Relaxed point defects in Cd5ZnO6 (C2/m)

Each is one defect in a periodic cell, named by the atoms that it adds and removes. Nearby atoms may have rearranged, and its site needn't be the most stable one. Unless it was free, the lattice is the bulk crystal's, which may come from another functional.

Na in place of one Cd atom (Cd29NaO36Zn6, charge +1), loosely relaxed in r2SCAN:
72
Lattice="-6.6338 -4.9304 -5.349 -6.6338 4.9304 -5.349 3.7695 0 -10.6991" pbc="T T T"
Zn -7.279 -0.215 -18.71
O -9.089 0.45 -18.183
O -6.665 -1.604 -17.402
O -6.607 1.59 -17.368
Cd -2.912 -1.599 -16.054
Cd -8.5 -1.674 -15.981
Cd -5.699 0.035 -16.023
Cd -2.864 1.628 -16.042
Cd -2.878 4.908 -15.968
O -4.77 -1.519 -14.731
O -7.764 0.014 -14.713
O -1.833 3.277 -14.708
O -2.052 -0.072 -14.606
O -4.656 1.553 -14.609
O -2.079 -3.663 -14.132
Na -4.088 -3.131 -13.361
Cd -6.655 -1.639 -13.37
Zn -9.477 0.003 -13.397
Zn -3.842 -0.044 -13.408
Cd -0.972 1.586 -13.373
Cd -6.636 1.666 -13.399
Cd -3.783 3.356 -13.387
Cd -0.995 -1.678 -13.331
O -5.576 0.018 -12.153
O 0.156 0.005 -12.165
O -8.597 -1.546 -12.116
O -2.908 -1.442 -12.052
O -11.283 0.011 -12.071
O -8.558 1.537 -12.122
O -5.702 3.407 -12.065
O -5.823 -3.355 -11.995
O -2.847 1.759 -12.004
Cd -1.931 -3.244 -10.777
Cd -4.753 -1.644 -10.72
Cd 0.933 -1.638 -10.678
Cd -7.558 -0.013 -10.725
Cd -1.91 0.02 -10.687
Cd -10.377 1.6 -10.716
Cd 0.955 1.612 -10.658
Cd -4.741 1.654 -10.721
O -3.756 -3.393 -9.381
O -6.603 1.606 -9.378
O -6.577 -1.56 -9.308
O -0.955 -1.596 -9.34
O -9.555 -0.014 -9.304
O 1.703 -0.042 -9.26
O -0.927 1.546 -9.305
O -3.768 3.419 -9.339
O -3.975 -0.003 -9.237
Zn -5.713 0.036 -8.072
Cd -5.687 -3.294 -8.007
Cd -8.465 -1.698 -8.011
Cd -2.871 -1.657 -8.036
Zn -0.001 0.002 -8.009
Cd -2.863 1.624 -8.021
Cd -8.494 1.664 -8.019
Cd -5.692 3.285 -7.998
O -7.41 0.009 -6.837
O -1.796 -0.037 -6.776
O -4.786 1.528 -6.734
O -7.608 3.375 -6.705
O -7.554 -3.343 -6.611
O -4.77 -1.688 -6.603
Cd -0.974 -1.654 -5.358
Cd -3.782 3.249 -5.383
Cd -3.799 -0.028 -5.341
Cd 1.749 0.02 -5.284
Cd -0.995 1.634 -5.342
O -2.884 -1.66 -3.996
O -2.791 1.555 -3.964
O -0.198 -0.016 -3.859
Zn -1.892 -0.029 -2.636

Na in place of one Cd atom (Cd59NaO72Zn12, charge -1), relaxed in r2SCAN:
144
Lattice="10.4033 -4.9304 -5.3501 -4.7491 4.9304 -10.6986 7.5638 9.8608 -5.3499" pbc="T T T"
O 11.14 9.861 -19.918
Cd 12.289 8.234 -18.752
Cd 9.44 6.579 -18.724
Zn 9.44 9.861 -18.725
O 10.517 4.929 -17.492
O 7.689 9.86 -17.495
O 7.504 3.368 -17.421
O 7.508 6.496 -17.416
O 10.351 8.284 -17.407
Cd 11.333 6.569 -16.052
Cd 5.652 3.244 -16.049
Cd 8.489 4.924 -16.046
Cd 5.653 6.563 -16.049
Cd 8.495 8.22 -16.05
Cd 5.652 9.866 -16.048
O 3.801 3.371 -14.673
O 9.492 3.368 -14.681
O 3.799 6.497 -14.679
O 9.48 6.495 -14.679
O 15.153 6.493 -14.693
O 6.643 8.294 -14.684
O 12.323 8.296 -14.677
O 6.656 11.423 -14.686
O 6.666 1.593 -14.648
O 6.462 4.932 -14.614
O 12.145 4.931 -14.608
O 3.624 9.859 -14.616
O 9.31 9.859 -14.609
O 3.83 13.201 -14.649
Zn 7.528 0.001 -13.413
Cd 4.724 1.628 -13.4
Cd 10.387 1.646 -13.375
Cd 1.874 3.281 -13.372
Cd 7.551 3.28 -13.376
Zn 4.714 4.925 -13.375
Zn 10.392 4.928 -13.375
Cd 1.869 6.576 -13.373
Cd 7.548 6.571 -13.376
Cd 13.236 6.576 -13.374
Cd 4.71 8.22 -13.377
Cd 10.392 8.215 -13.375
Zn 1.872 9.868 -13.378
Zn 7.551 9.863 -13.377
Cd 4.712 11.511 -13.376
O 5.791 0.001 -12.128
O 2.788 1.576 -12.056
O 8.47 1.565 -12.051
O -0.052 3.353 -12.059
O 5.614 3.366 -12.059
O 11.298 3.365 -12.069
O 2.955 4.934 -12.139
O 8.633 4.927 -12.142
O 14.297 4.93 -12.132
O -0.054 6.507 -12.058
O 5.618 6.497 -12.071
O 11.295 6.492 -12.073
O 2.779 8.296 -12.073
O 8.456 8.294 -12.075
O 5.798 9.863 -12.146
O 2.771 11.426 -12.067
Cd 6.609 -1.643 -10.704
Cd 3.775 0 -10.704
Cd 9.452 -0.002 -10.696
Cd 0.932 1.643 -10.699
Cd 6.611 1.64 -10.701
Cd 12.291 1.64 -10.699
Cd -1.938 3.308 -10.703
Cd 3.77 3.291 -10.7
Cd 9.451 3.289 -10.698
Cd 15.158 3.308 -10.696
Cd 0.924 4.93 -10.699
Cd 6.609 4.93 -10.7
Cd 12.294 4.93 -10.699
Cd -1.94 6.552 -10.702
Cd 3.767 6.571 -10.701
Cd 9.449 6.57 -10.699
Cd 15.156 6.552 -10.695
Cd 0.927 8.22 -10.699
Cd 6.607 8.221 -10.697
Cd 3.766 9.863 -10.702
Cd 9.444 9.86 -10.694
O 10.448 -1.566 -9.332
O 7.42 -0.003 -9.253
O 4.762 1.566 -9.325
O 10.439 1.564 -9.326
O 1.923 3.368 -9.326
O 7.6 3.363 -9.327
O 13.272 3.353 -9.34
O -1.082 4.931 -9.264
O 4.585 4.933 -9.257
O 10.263 4.927 -9.259
O 1.92 6.495 -9.329
O 7.604 6.494 -9.34
O 13.271 6.508 -9.339
O 4.748 8.296 -9.347
O 10.431 8.284 -9.342
O 7.432 9.86 -9.274
Cd 8.506 -1.651 -8.023
Zn 5.667 -0.003 -8.021
Zn 11.347 -0.007 -8.021
Cd 2.827 1.645 -8.024
Cd 8.508 1.64 -8.021
Cd -0.018 3.284 -8.025
Cd 5.67 3.289 -8.023
Cd 11.349 3.285 -8.025
Zn 2.826 4.932 -8.023
Zn 8.505 4.936 -8.024
Cd 5.667 6.58 -8.023
Cd 11.345 6.58 -8.026
Cd 2.831 8.214 -8.024
Cd 8.494 8.233 -7.999
Zn 5.69 9.858 -7.983
O 9.387 -3.342 -6.752
O 3.908 0.001 -6.79
O 9.594 0.001 -6.783
O 1.074 4.93 -6.791
O 6.756 4.929 -6.784
O 6.55 8.271 -6.754
O 6.563 -1.562 -6.713
O 0.896 1.564 -6.722
O 6.575 1.566 -6.715
O -1.934 3.365 -6.704
O 3.739 3.365 -6.72
O 9.419 3.363 -6.72
O 3.726 6.492 -6.718
O 9.416 6.49 -6.726
Cd 7.566 -0.005 -5.351
Cd 4.729 4.937 -5.353
Cd 7.566 6.616 -5.351
Cd 4.723 -1.643 -5.349
Cd -0.955 1.642 -5.344
Cd 4.723 1.64 -5.349
Cd 1.886 3.291 -5.347
Cd 7.565 3.298 -5.35
O 2.869 1.576 -3.992
O 5.71 3.365 -3.983
O 5.714 6.492 -3.979
O 5.53 0.001 -3.903
O 2.702 4.932 -3.907
Zn 3.779 -0.001 -2.674
Cd 3.778 3.281 -2.674
Cd 0.93 1.626 -2.647
O 2.078 -0.001 -1.48
Na 0.002 0 -0.001

One O vacancy (Cd40O47Zn8), relaxed in r2SCAN:
95
Lattice="3.7695 0 -10.6991 5.679 9.8608 -0.0004 18.9466 19.7215 10.6977" pbc="T T T"
O 4.75 1.576 -9.307
O 7.591 6.501 -9.33
Cd 5.645 3.281 -7.987
Cd 8.502 8.215 -8.022
O 6.741 4.923 -6.784
O 9.59 9.86 -6.792
O 9.415 6.485 -6.713
O 12.254 11.426 -6.713
Cd 4.709 4.876 -5.369
Cd 10.386 11.523 -5.357
Cd 7.56 6.562 -5.347
Cd 10.403 8.225 -5.348
Cd 7.558 9.852 -5.34
Cd 13.242 9.862 -5.347
Cd 13.253 13.15 -5.34
O 2.87 1.561 -3.968
O 5.692 6.479 -4.01
O 8.547 8.287 -3.983
O 14.244 11.426 -3.979
O 11.405 13.234 -3.961
O 17.075 16.361 -3.987
O 11.208 9.887 -3.93
O 14.065 14.787 -3.906
Cd 3.784 3.283 -2.66
Zn 6.619 4.932 -2.675
Cd 6.614 8.209 -2.681
Zn 9.46 9.859 -2.669
Cd 12.304 11.506 -2.67
Cd 15.151 13.145 -2.679
Cd 15.139 16.436 -2.679
Cd 17.978 18.085 -2.684
O 4.862 4.93 -1.43
O 7.518 6.49 -1.381
O 7.696 9.862 -1.436
O 10.368 11.43 -1.354
O 13.216 13.211 -1.352
O 16.222 14.794 -1.438
O 18.889 16.351 -1.37
O 16.046 18.165 -1.382
O 19.062 19.718 -1.444
O 21.731 21.295 -1.363
Cd 2.844 4.932 0
Cd 5.676 6.57 0
Cd 8.51 8.233 -0.013
Cd 11.357 9.863 0
Cd 8.512 11.5 0.007
Cd 11.35 13.152 0.01
Cd 14.184 14.785 -0.019
Cd 17.046 16.439 -0.022
Cd 19.88 18.091 -0.001
Cd 22.716 19.725 -0.001
Cd 19.876 21.361 0.001
Cd 22.715 23.015 0.001
O 15.17 16.383 1.335
O 6.663 8.295 1.365
O 9.33 9.863 1.441
O 12.347 11.426 1.374
O 9.48 13.232 1.388
O 12.175 14.791 1.444
O 18.02 18.144 1.358
O 20.889 23.1 1.402
O 20.694 19.743 1.452
O 23.485 24.629 1.499
Zn 16.015 14.929 2.557
Zn 7.578 9.852 2.674
Cd 10.417 11.507 2.679
Cd 13.256 13.144 2.678
Zn 10.415 14.786 2.677
Cd 13.237 16.441 2.678
Cd 16.097 18.097 2.677
Zn 18.935 19.715 2.67
Cd 21.781 21.376 2.697
Cd 24.614 26.295 2.676
O 14.414 14.769 3.883
O 17.194 19.718 3.907
O 11.331 13.226 3.984
O 16.998 16.303 3.967
O 14.168 18.145 3.976
O 19.869 21.31 3.999
O 25.517 28.019 3.975
Cd 15.155 16.429 5.349
Cd 17.991 18.073 5.348
Cd 20.893 23.008 5.333
Cd 12.316 14.787 5.356
Cd 18.002 21.357 5.351
O 16.136 18.152 6.708
O 19.014 23.094 6.696
O 18.804 19.715 6.791
O 21.654 24.645 6.782
Zn 17.05 19.721 8.021
Cd 19.887 21.367 8.025
Zn 19.89 24.647 8.02
Cd 22.729 26.295 8.02
O 20.795 23.091 9.34
O 23.633 28.017 9.329

One interstitial H atom (Cd20HO24Zn4), relaxed in r2SCAN with the lattice free:
49
Lattice="4.7959 4.9646 -5.367 4.7624 -4.9298 -5.3645 -1.8495 19.7851 -10.7224" pbc="T T T"
Cd 6.696 18.145 -18.777
O 7.661 13.295 -17.452
O 4.754 18.255 -17.475
O 4.776 21.409 -17.437
Cd 5.753 13.191 -16.11
Cd 2.938 14.876 -16.074
Cd 5.767 16.564 -16.148
Cd 2.921 18.174 -16.082
Cd 2.938 21.438 -16.068
O 6.766 11.519 -14.709
O 3.92 16.403 -14.706
O 3.938 13.365 -14.638
O 3.756 19.807 -14.637
Cd 7.8 6.753 -13.357
Cd 4.826 11.57 -13.412
Cd 1.923 16.536 -13.405
Zn 2.001 19.788 -13.388
Zn 4.494 14.812 -13.248
O 5.681 6.358 -12.304
O 5.949 9.891 -12.195
O 0.234 19.807 -12.166
O 2.863 11.479 -12.116
O 2.894 14.856 -12.068
Cd 6.702 4.978 -10.774
Cd 3.979 9.925 -10.812
Cd 3.849 6.624 -10.724
Cd 3.863 13.191 -10.703
Cd 0.977 14.85 -10.691
O 4.856 8.311 -9.419
O 2.006 9.89 -9.444
O 1.992 13.225 -9.362
O 7.504 0.05 -9.258
O 4.634 4.969 -9.282
H 1.496 10.199 -8.674
Cd 5.775 3.358 -8.056
Cd 0.057 13.156 -8.052
Zn 5.743 0.042 -8.04
Zn 2.896 5.002 -8.045
Cd 2.949 8.212 -8.028
O 3.95 0.024 -6.853
O 0.923 8.325 -6.754
O 3.837 3.428 -6.685
O 3.818 6.533 -6.728
Cd 1.954 6.616 -5.366
Cd 1.956 3.342 -5.346
O 2.913 -1.528 -4.003
O 2.894 1.604 -4.049
O 0.097 6.527 -3.998
Cd 0.967 1.647 -2.7

One interstitial Ag atom (AgCd20O24Zn4), relaxed in r2SCAN with the lattice free:
49
Lattice="4.1648 5.6324 -3.9801 3.5225 -6.18 -5.0049 -1.8287 22.3738 -8.2954" pbc="T T T"
O 3.811 19.016 -15.305
Cd 4.693 17.419 -13.795
Cd 4.336 14.211 -13.315
Cd 1.716 16.232 -13.273
O 3.586 24.276 -13.295
O 3.052 21.325 -12.779
O 3.004 17.834 -12.268
O 5.261 12.578 -11.815
O 2.702 14.728 -11.787
Cd 1.967 24.798 -11.798
O 4.909 9.494 -11.365
O 2.129 11.337 -11.411
Zn 1.688 21.432 -11.189
Zn 3.848 16.296 -10.813
Cd 1.25 18.301 -10.803
Cd 3.521 13.073 -10.366
Cd 0.888 15.068 -10.294
O 0.059 21.936 -9.977
Cd 3.186 9.84 -9.863
O 2.494 20.039 -9.883
Ag 5.929 7.635 -9.658
Cd 5.395 4.677 -9.416
Cd 2.777 6.583 -9.376
O 2.206 16.702 -9.418
O 4.53 11.516 -9.016
O 1.787 13.512 -8.826
O 4.043 8.279 -8.362
O 1.398 10.255 -8.292
O 3.594 5.093 -7.798
Cd 3.071 15.174 -7.805
Cd 0.416 17.139 -7.842
O 5.91 -0.108 -7.372
O 3.431 1.673 -7.313
Cd 2.692 11.945 -7.345
Cd 0.121 13.907 -7.273
Cd 4.931 6.748 -6.903
Cd 2.315 8.709 -6.864
Cd 4.591 3.515 -6.439
Zn 1.927 5.373 -6.426
Zn 4.36 0.247 -6.068
O 0.813 12.152 -5.958
O 3.692 10.55 -5.834
Cd 3.899 -2.894 -5.442
O 3.261 7.214 -5.397
O 0.581 9.189 -5.386
O 2.915 4.13 -4.968
O 2.215 -2.361 -3.933
Cd 1.54 7.594 -3.939
Cd 1.169 4.371 -3.475

One interstitial H atom (Cd30HO36Zn6, charge +1), loosely relaxed in r2SCAN:
73
Lattice="-6.6338 -4.9304 -5.349 -6.6338 4.9304 -5.349 3.7695 0 -10.6991" pbc="T T T"
Zn -7.353 -0.063 -18.954
H -8.742 0.407 -17.633
O -6.728 -1.539 -17.487
O -6.845 1.432 -17.493
O -9.548 -0.02 -17.353
Cd -5.735 0.011 -16.085
Cd -2.878 -1.627 -16.05
O -4.737 -1.536 -14.716
O -4.74 1.595 -14.727
O -1.837 3.391 -14.66
O -1.861 -3.445 -14.617
O -7.721 0.028 -14.633
O -2.102 -0.01 -14.577
Cd -3.866 -3.211 -13.41
Cd -0.99 -1.668 -13.369
Cd -6.652 -1.623 -13.381
Zn -9.493 0.008 -13.374
Zn -3.835 0.05 -13.404
Cd -0.972 1.63 -13.381
Cd -6.631 1.664 -13.352
Cd -3.816 3.275 -13.41
O -5.521 0.009 -12.166
O -5.752 -3.359 -12.073
O -8.568 -1.554 -12.097
O -11.264 -0.002 -12.119
O 0.112 -0.019 -12.144
O -8.569 1.582 -12.091
O -2.904 1.589 -12.078
O -5.716 3.388 -12.054
O -2.876 -1.642 -12.008
Cd -7.599 -3.271 -10.699
Cd -4.747 -1.632 -10.695
Cd 0.934 -1.611 -10.695
Cd -7.553 0.011 -10.728
Cd -1.922 0.02 -10.708
Cd 3.769 0 -10.698
Cd 0.921 1.641 -10.718
Cd -4.739 1.666 -10.694
Cd -1.889 3.269 -10.666
Cd -1.885 -3.166 -10.537
O -9.478 -0.002 -9.37
O -0.911 1.584 -9.35
O -3.77 -3.354 -9.281
O -6.578 -1.561 -9.332
O -0.879 -1.499 -9.295
O -3.931 0.008 -9.255
O -6.585 1.582 -9.337
O -3.754 3.388 -9.316
O 1.772 0.023 -9.25
Cd -5.702 -3.276 -8.002
Cd -8.498 -1.666 -8.032
Cd -2.865 -1.61 -7.994
Zn -5.701 0.021 -8.04
Zn 0.005 0.019 -8.001
Cd -2.848 1.648 -8.029
Cd -8.523 1.657 -8.027
Cd -5.698 3.286 -8.015
O -7.465 0.009 -6.808
O -1.773 0.015 -6.773
O -7.631 -3.357 -6.699
O -4.799 -1.566 -6.681
O -4.794 1.556 -6.714
O -7.644 3.35 -6.707
Cd -3.794 -3.274 -5.378
Cd -6.635 1.631 -5.358
Cd -3.779 3.263 -5.401
Cd -0.961 -1.64 -5.349
Cd -3.794 0.001 -5.34
Cd 1.789 0.03 -5.259
O -2.822 -1.581 -3.972
O -2.815 1.572 -3.984
O -0.176 0.006 -3.884
Zn -1.915 -0.011 -2.678

One interstitial H atom (Cd30HO36Zn6, charge -1), loosely relaxed in r2SCAN:
73
Lattice="-6.6338 -4.9304 -5.349 -6.6338 4.9304 -5.349 3.7695 0 -10.6991" pbc="T T T"
Zn -7.627 0.041 -18.704
O -6.71 -1.59 -17.419
O -9.422 0.038 -17.416
O -6.712 1.533 -17.449
Cd -2.873 -4.921 -16.017
Cd -2.862 -1.625 -16.021
Cd -11.375 -0.002 -16.048
Cd -5.705 -0.002 -16.05
O -1.864 -3.327 -14.656
O -4.776 -1.601 -14.686
O -4.716 1.619 -14.746
O -7.723 -0.003 -14.607
O -2.206 -0.063 -14.499
O -1.943 3.562 -14.545
Cd -3.817 -3.282 -13.376
Cd -6.675 -1.653 -13.37
Cd -0.972 -1.63 -13.369
Zn -9.497 0.011 -13.381
Cd -6.642 1.645 -13.383
Cd -0.959 1.647 -13.438
Cd -3.833 3.3 -13.356
Zn -3.841 -0.014 -13.346
O -5.537 0.004 -12.178
O -11.23 -0.03 -12.115
O 0.067 0 -12.101
O -8.592 1.544 -12.102
O -2.89 1.595 -12.064
O -5.752 3.363 -12.084
O -5.767 -3.348 -12.05
O -8.592 -1.601 -12.027
O -2.901 -1.624 -12.033
Cd -7.567 -3.302 -10.669
Cd -1.912 -3.284 -10.681
Cd -4.748 -1.66 -10.709
Cd -10.456 -1.619 -10.67
Cd 0.928 -1.638 -10.701
Cd -7.612 -0.014 -10.716
Cd -1.909 0 -10.72
Cd -4.745 1.638 -10.701
Cd 0.913 1.644 -10.706
Cd -1.908 3.29 -10.713
O -3.855 -0.036 -9.365
O -6.661 1.586 -9.44
O -3.768 -3.371 -9.292
O -0.918 -1.576 -9.322
O -6.542 -1.508 -9.283
O -9.582 -0.013 -9.285
O -0.935 1.554 -9.302
O -3.724 3.372 -9.333
O 1.702 0.022 -9.246
Zn -5.713 -0.045 -8.09
Cd -5.684 3.267 -8.052
Cd -5.684 -3.297 -7.995
Cd -8.521 -1.645 -7.989
Cd -2.861 -1.644 -8.03
Zn -0.031 0.005 -8.038
Cd -8.531 1.641 -8.037
Cd -2.871 1.633 -8.046
O -4.908 1.425 -7.051
O -7.519 0.003 -6.751
O -1.793 -0.004 -6.772
O -7.646 3.39 -6.751
O -4.757 -1.575 -6.674
O -7.557 -3.353 -6.638
Cd -0.964 -1.639 -5.363
Cd -3.755 0.067 -5.37
Cd -6.571 1.618 -5.361
Cd -3.796 -3.279 -5.344
H -4.612 1.709 -4.791
O -2.822 -1.563 -3.999
O -0.024 -0.032 -3.937
O -2.529 1.458 -3.777
Zn -1.844 -0.036 -2.637

One interstitial Al atom (AlCd30O36Zn6, charge +3), loosely relaxed in r2SCAN:
73
Lattice="-6.6338 -4.9304 -5.349 -6.6338 4.9304 -5.349 3.7695 0 -10.6991" pbc="T T T"
Cd -9.43 0 -21.279
Zn -7.6 -0.001 -18.696
O -9.339 0.002 -17.497
O -6.657 -1.562 -17.344
O -6.655 1.565 -17.342
Cd -5.701 -3.27 -16.022
Cd -8.554 -1.579 -15.997
Cd -2.81 -1.605 -15.978
Cd -5.658 0 -15.989
Cd -8.552 1.581 -15.997
Cd -2.812 1.604 -15.977
Cd -5.699 3.272 -16.021
O -1.46 0.002 -14.669
O -1.901 -3.369 -14.612
O -4.623 -1.495 -14.59
O -7.707 0 -14.568
O -4.624 1.499 -14.588
O -1.899 3.368 -14.613
Cd -6.668 -1.649 -13.351
Cd -6.664 1.648 -13.353
Cd -3.88 -3.309 -13.349
Zn -9.504 -0.002 -13.322
Cd -3.88 3.313 -13.347
Cd -1.188 -1.869 -13.173
Zn -4.004 0.001 -13.217
Cd -1.19 1.867 -13.17
O 0.307 0.001 -12.446
O -5.786 -3.38 -12.079
O -8.617 -1.578 -12.079
O -11.287 0.001 -12.127
O -8.617 1.575 -12.084
O -5.782 3.374 -12.074
O -3.011 -1.489 -12.024
O -5.689 -0.001 -12.03
O -3.014 1.491 -12.02
Cd -4.832 -1.658 -10.658
Cd -10.453 -1.622 -10.675
Cd -7.673 0 -10.707
Cd -10.452 1.621 -10.675
Cd -4.833 1.659 -10.656
Cd -2.044 0 -10.6
O -3.783 -3.378 -9.383
O -0.92 -1.561 -9.395
O -0.924 1.571 -9.399
O -3.781 3.389 -9.374
O -6.694 -1.59 -9.325
O 1.702 0.001 -9.291
O -6.694 1.591 -9.325
O -9.647 0.002 -9.2
O -4.036 -0.001 -9.13
Zn -5.882 0.002 -8.169
Cd -5.662 -3.281 -8.057
Cd -2.841 -1.734 -8.1
Cd -2.84 1.733 -8.101
Cd -5.666 3.284 -8.054
Cd -8.552 -1.657 -7.986
Zn -0.025 0.001 -8.047
Cd -8.55 1.659 -7.987
O -1.757 0.001 -6.866
O -7.386 0 -6.756
O -4.823 -1.759 -6.707
O -4.825 1.755 -6.71
O -7.591 -3.301 -6.594
O -7.592 3.303 -6.596
Cd -3.843 -0.002 -6.044
Cd -0.988 -1.626 -5.367
Cd 1.861 0.002 -5.377
Cd -0.989 1.627 -5.366
O -2.862 -1.531 -4.057
O -2.862 1.534 -4.056
O -0.186 0 -3.865
Al -3.504 0.002 -3.517
Zn -1.357 0.002 -2.261

One interstitial Na atom (Cd30NaO36Zn6, charge +1), loosely relaxed in r2SCAN:
73
Lattice="-6.6338 -4.9304 -5.349 -6.6338 4.9304 -5.349 3.7695 0 -10.6991" pbc="T T T"
Zn -7.537 -0.006 -18.688
O -9.33 -0.002 -17.591
O -6.695 -1.572 -17.434
O -6.696 1.566 -17.438
Cd -5.658 0 -16.097
Cd -5.857 -3.01 -15.885
Cd -5.854 3.012 -15.892
O -1.853 -3.268 -14.677
O -4.685 -1.512 -14.664
O -7.677 0.001 -14.718
O -4.685 1.52 -14.668
O -1.851 3.271 -14.673
O -2.022 0 -14.637
Cd -3.791 -3.284 -13.442
Cd -6.656 -1.594 -13.365
Cd -0.927 -1.621 -13.406
Zn -9.479 0 -13.45
Zn -3.768 0 -13.375
Cd -6.655 1.595 -13.366
Cd -0.924 1.619 -13.404
Cd -3.793 3.284 -13.443
O -5.736 -3.399 -12.228
O -8.582 -1.522 -12.162
O -11.258 -0.001 -12.191
O -8.585 1.518 -12.164
O -5.735 3.401 -12.229
O -2.887 -1.576 -12.087
O -5.543 0.001 -12.147
O 0.028 -0.004 -12.053
O -2.887 1.574 -12.09
Zn 1.911 0.002 -11.627
Cd -7.571 -3.262 -10.804
Cd -1.958 -3.301 -10.755
Cd -7.567 3.264 -10.805
Cd -1.956 3.3 -10.752
Cd -4.745 -1.646 -10.737
Cd -7.616 -0.001 -10.729
Cd -1.941 0.001 -10.7
Cd -4.744 1.647 -10.739
Cd -12.874 0.002 -10.589
O 1.906 0.006 -9.585
O -3.744 -3.373 -9.379
O -6.624 -1.58 -9.414
O -6.626 1.588 -9.42
O -3.743 3.375 -9.376
O -0.958 -1.527 -9.269
O -9.677 -0.002 -9.276
O -3.96 0.001 -9.305
O -0.961 1.528 -9.268
Cd -5.712 -3.302 -8.112
Cd -8.546 -1.655 -8.096
Cd -2.903 -1.649 -8.058
Zn -5.714 -0.001 -8.074
Cd -2.901 1.649 -8.057
Cd -8.544 1.655 -8.096
Cd -5.713 3.303 -8.113
Zn -0.114 0.001 -8.007
O -4.844 -1.567 -6.823
O -7.487 0.002 -6.844
O -1.842 -0.002 -6.777
O -4.846 1.567 -6.824
O -7.602 -3.287 -6.725
O -7.598 3.292 -6.724
Cd 1.923 0.001 -5.46
Cd -3.778 -3.283 -5.444
Cd -6.619 -1.62 -5.382
Cd -3.85 0 -5.442
Cd -6.62 1.62 -5.382
Cd -3.773 3.28 -5.442
O -2.873 -1.693 -4.178
O 0.076 0.003 -4.16
O -2.874 1.69 -4.178
Na -1.898 -0.001 -3.26

One interstitial Cu atom (Cd30CuO36Zn6, charge +1), loosely relaxed in r2SCAN:
73
Lattice="-6.6338 -4.9304 -5.349 -6.6338 4.9304 -5.349 3.7695 0 -10.6991" pbc="T T T"
Cd -9.373 -0.002 -21.254
Zn -7.53 0 -18.709
O -9.309 -0.003 -17.509
O -6.626 -1.581 -17.402
O -6.628 1.57 -17.402
Cd -8.503 -1.641 -16.074
Cd -11.309 -0.002 -16.126
Cd -8.504 1.637 -16.073
Cd -5.694 -3.248 -15.971
Cd -2.834 -1.646 -16.006
Cd -5.67 -0.003 -16.035
Cd -2.837 1.642 -16.005
Cd -5.694 3.243 -15.972
O -7.69 -0.003 -14.654
O -1.821 -3.344 -14.622
O -4.682 -1.547 -14.645
O -2.015 -0.003 -14.618
O -4.685 1.544 -14.645
O -1.821 3.337 -14.625
Cd -3.766 -3.277 -13.367
Cd -6.625 -1.626 -13.384
Cd -0.905 -1.633 -13.372
Zn -9.465 -0.003 -13.428
Zn -3.778 -0.003 -13.365
Cd -6.624 1.621 -13.384
Cd -0.906 1.628 -13.372
Cd -3.766 3.272 -13.367
O -11.27 -0.004 -12.188
O -5.718 -3.381 -12.088
O -2.842 -1.557 -12.067
O -8.567 -1.55 -12.145
O -5.533 -0.003 -12.136
O 0.227 -0.003 -12.116
O -8.567 1.537 -12.149
O -2.845 1.548 -12.068
O -5.715 3.372 -12.086
Cd -7.564 -3.259 -10.786
Cd -10.432 -1.591 -10.765
Cd -10.428 1.58 -10.76
Cd -7.565 3.256 -10.789
Cd -4.716 -1.64 -10.731
Cd -7.617 -0.002 -10.746
Cd -1.884 -0.004 -10.693
Cd -4.717 1.636 -10.731
O -3.751 -3.381 -9.393
O -6.603 -1.571 -9.396
O -6.604 1.575 -9.403
O -3.747 3.383 -9.389
O -0.907 -1.562 -9.328
O -9.587 -0.004 -9.266
O 1.783 -0.003 -9.258
O -0.909 1.56 -9.331
O -3.965 -0.003 -9.234
Zn -5.788 0.009 -8.219
Cd -5.694 -3.312 -8.116
Cd -2.839 -1.678 -8.076
Cd -2.837 1.672 -8.08
Cd -5.694 3.314 -8.119
Cd -8.486 -1.621 -8.009
Zn 0.002 -0.002 -8.044
Cd -8.483 1.617 -8.008
O -4.805 -1.74 -6.801
O -7.338 -0.002 -6.816
O -1.774 -0.002 -6.83
O -4.818 1.719 -6.823
O -7.544 -3.295 -6.578
O -7.542 3.291 -6.577
Cd -4.109 -0.001 -5.793
O -2.797 -1.818 -4.076
O -2.801 1.81 -4.079
Cu -2.588 -0.005 -4.017
O -0.32 0 -3.791
Zn -1.58 -0.003 -2.029
